Relaxed structures: Si0.9375Ge0.0625/Si on Si0.625Ge0.375(001)

Each layer is strained to the substrate's lattice, and an alloy is one quasirandom cell.

A superlattice of the two layers (Ge2Si94), relaxed in r2SCAN:
96
Lattice="7.798 0 0 0 7.798 0 0 0 32.274" pbc="T T T"
Si -0.001 0 0.679
Si 3.9 0.001 0.678
Si 3.901 3.898 0.675
Si 7.796 3.899 0.675
Si 1.951 0 2.021
Si 5.847 0 2.023
Si 1.951 3.899 2.011
Si 5.847 3.899 2.022
Si 5.848 1.95 3.366
Si 1.95 1.955 3.358
Si 1.951 5.843 3.359
Si 5.847 5.848 3.368
Si 0.004 1.954 4.701
Si 3.895 1.954 4.708
Si 0.004 5.844 4.706
Si 3.895 5.844 4.709
Si 0.025 0.005 6.033
Si 3.874 0 6.041
Si 0.001 3.894 6.054
Si 3.898 3.899 6.062
Si 1.945 0.004 7.402
Ge 5.853 0.004 7.403
Si 1.945 3.895 7.403
Si 5.853 3.895 7.404
Si 1.925 5.848 8.736
Si 1.949 1.95 8.757
Si 5.849 1.974 8.778
Si 5.873 5.824 8.758
Si 0.004 1.954 10.111
Si 3.895 1.954 10.112
Si 0.004 5.844 10.11
Ge 3.895 5.844 10.112
Si 0 0.001 11.451
Si 3.899 0.025 11.473
Si 0.005 3.898 11.46
Si 3.894 3.874 11.482
Si 1.945 0.005 12.805
Si 5.853 0.004 12.805
Si 1.945 3.894 12.815
Si 5.853 3.894 12.806
Si 5.849 5.849 14.145
Si 1.949 5.85 14.148
Si 1.944 1.947 14.157
Si 5.854 1.949 14.154
Si -0.001 1.949 15.501
Si 3.9 1.949 15.492
Si -0.001 5.849 15.491
Si 3.9 5.849 15.49
Si 3.899 -0.001 16.835
Si 0 3.901 16.837
Si 3.899 3.899 16.833
Si 0 7.796 16.838
Si 1.95 3.9 18.178
Si 5.848 3.9 18.178
Si 1.95 7.797 18.178
Si 5.848 7.797 18.178
Si 1.95 1.95 19.52
Si 5.848 1.95 19.52
Si 1.95 5.848 19.522
Si 5.848 5.848 19.522
Si 0 1.95 20.863
Si 3.899 1.95 20.864
Si 0 5.848 20.864
Si 3.899 5.848 20.865
Si 0 0 22.207
Si 3.899 0 22.207
Si 0 3.899 22.207
Si 3.899 3.899 22.208
Si 1.949 0 23.55
Si 5.849 0 23.55
Si 1.949 3.899 23.55
Si 5.849 3.899 23.55
Si 1.95 1.949 24.893
Si 5.849 1.949 24.893
Si 1.949 5.848 24.893
Si 5.849 5.848 24.893
Si 0 1.95 26.236
Si 3.899 1.95 26.236
Si 0 5.848 26.237
Si 3.899 5.848 26.236
Si 0 0 27.579
Si 3.899 0 27.579
Si 0 3.899 27.58
Si 3.899 3.899 27.58
Si 1.95 0 28.923
Si 5.848 0 28.922
Si 1.95 3.899 28.924
Si 5.848 3.899 28.923
Si 1.949 1.949 30.266
Si 5.849 1.949 30.265
Si 1.95 5.849 30.267
Si 5.848 5.849 30.266
Si -0.001 1.949 31.609
Si 3.9 1.949 31.609
Si -0.001 5.849 31.608
Si 3.9 5.849 31.608
